Relaxed point defects in SnNi3 (Pmmn)

Each is one defect in a periodic cell, named by the atoms that it adds and removes. Nearby atoms may have rearranged, and its site needn't be the most stable one. Unless it was free, the lattice is the bulk crystal's, which may come from another functional.

One interstitial H atom (HNi24Sn8), relaxed in r2SCAN with the lattice free:
33
Lattice="10.5313 0 0 21.0627 0.0384 9.0476 26.3284 -4.1814 13.5533" pbc="T T T"
Ni 13.176 -1.015 3.738
Ni 15.786 -1.015 3.738
Ni 7.895 -1.002 3.766
Ni 10.536 -1.002 3.766
Ni 17.106 -0.998 5.89
Ni 22.387 -0.998 5.89
Sn 14.481 -1 6.005
Sn 19.747 -0.975 5.993
Ni 18.444 -0.974 8.276
Ni 21.049 -0.974 8.276
Ni 23.697 -0.98 8.266
Ni 26.327 -0.98 8.266
H 19.747 -2.505 8.933
Ni 27.651 -0.967 10.41
Ni 32.905 -0.967 10.41
Sn 25.012 -1.003 10.501
Sn 30.278 -0.906 10.602
Sn 27.647 -3.086 12.043
Sn 32.909 -3.086 12.043
Ni 25.012 -3.088 12.161
Ni 30.278 -3.08 12.168
Ni 31.605 -3.078 14.297
Ni 34.214 -3.071 14.292
Ni 36.873 -3.071 14.292
Ni 39.483 -3.078 14.297
Ni 40.809 -3.099 16.541
Sn 38.17 -3.07 16.565
Sn 43.449 -3.07 16.565
Ni 35.544 -3.044 16.725
Ni 42.138 -3.056 18.82
Ni 44.73 -3.057 18.83
Ni 47.42 -3.057 18.83
Ni 50.012 -3.056 18.82
